Relaxed structures: Fm-3m BaTe(100) on P-421m BaS3(001)

2 cells of BaTe(100) on 1 of BaS3(001), with [010] along [100]; the film is strained by −2.2% and −2.2% in the plane and +0.7% along its normal. The learned potential PET-MAD placed the film on the substrate, for up to three pairs of terminations. DFT then relaxed up to 6 Å on each side of the interface, with the rest of the substrate held and the rest of the film rigid, and the same atoms of each slab alone.

The interface (22 Ba, 30 S and 12 Te atoms), relaxed in r2SCAN+rVV10:
64
Lattice="6.8689 0 0 0 6.8689 0 0 0 56" pbc="T T F"
S 5.651 2.229 7.435
S 1.2 4.654 7.448
S 6.857 3.437 8.612
Ba 6.864 0.014 9.303
Ba 3.431 3.442 9.301
S 3.437 0.001 10.172
S 2.197 1.24 11.274
S 4.675 5.627 11.27
S 5.623 2.189 11.537
S 1.236 4.675 11.533
S 6.867 3.432 12.651
Ba 0 0 13.512
Ba 3.434 3.434 13.512
S 3.434 0 14.375
S 2.204 1.231 15.498
S 4.665 5.638 15.498
S 5.638 2.204 15.689
S 1.231 4.665 15.689
S 0 3.434 16.812
Ba 0 0 17.675
Ba 3.434 3.434 17.675
S 3.434 0 18.539
S 2.204 1.231 19.662
S 4.665 5.638 19.662
S 5.638 2.204 19.853
S 1.231 4.665 19.853
S 0 3.434 20.975
Ba 0 0 21.839
Ba 3.434 3.434 21.839
S 3.449 6.854 22.68
S 2.213 1.22 23.811
S 4.691 5.611 23.791
S 5.636 2.183 24.086
S 1.249 4.666 24.087
S 0.011 3.421 25.193
Ba 0.018 0.006 26.057
Ba 3.425 3.414 26.058
S 3.526 6.773 26.709
S 2.28 1.153 27.82
S 4.769 5.532 27.82
Te 5.436 1.492 30.833
Te 1.915 4.84 30.827
Ba 5.362 4.913 30.937
Ba 1.99 1.416 30.972
Ba 5.418 1.438 34.39
Ba 1.966 4.855 34.389
Te 5.399 4.874 34.433
Te 1.985 1.419 34.454
Ba 1.977 1.427 37.949
Te 5.411 1.427 37.949
Te 1.977 4.861 37.949
Ba 5.411 4.861 37.949
Te 1.977 1.427 41.484
Ba 5.411 1.427 41.484
Ba 1.977 4.861 41.484
Te 5.411 4.861 41.484
Ba 1.979 1.43 45.02
Te 5.416 1.432 44.998
Te 1.981 4.866 44.998
Ba 5.414 4.864 45.02
Ba 5.414 1.43 48.438
Ba 1.979 4.865 48.438
Te 1.982 1.432 48.522
Te 5.416 4.867 48.522

The strained slab of Fm-3m BaTe(100) alone (12 Ba and 12 Te atoms), relaxed in r2SCAN+rVV10:
24
Lattice="6.8689 0 0 0 6.8689 0 0 0 30.72" pbc="T T F"
Ba 2 1.403 6.639
Te 5.437 1.404 6.554
Te 2.003 4.839 6.554
Ba 5.435 4.837 6.634
Te 2.001 1.403 10.08
Ba 5.433 1.401 10.054
Ba 1.997 4.835 10.054
Te 5.434 4.838 10.076
Ba 1.998 1.399 13.593
Te 5.432 1.399 13.593
Te 1.998 4.833 13.593
Ba 5.432 4.833 13.593
Te 1.998 1.399 17.128
Ba 5.432 1.399 17.128
Ba 1.998 4.833 17.128
Te 5.432 4.833 17.128
Te 5.436 1.404 20.643
Te 2.002 4.839 20.643
Ba 2 1.402 20.665
Ba 5.435 4.837 20.665
Ba 5.435 1.403 24.082
Ba 2 4.837 24.082
Te 2.002 1.405 24.166
Te 5.437 4.839 24.166
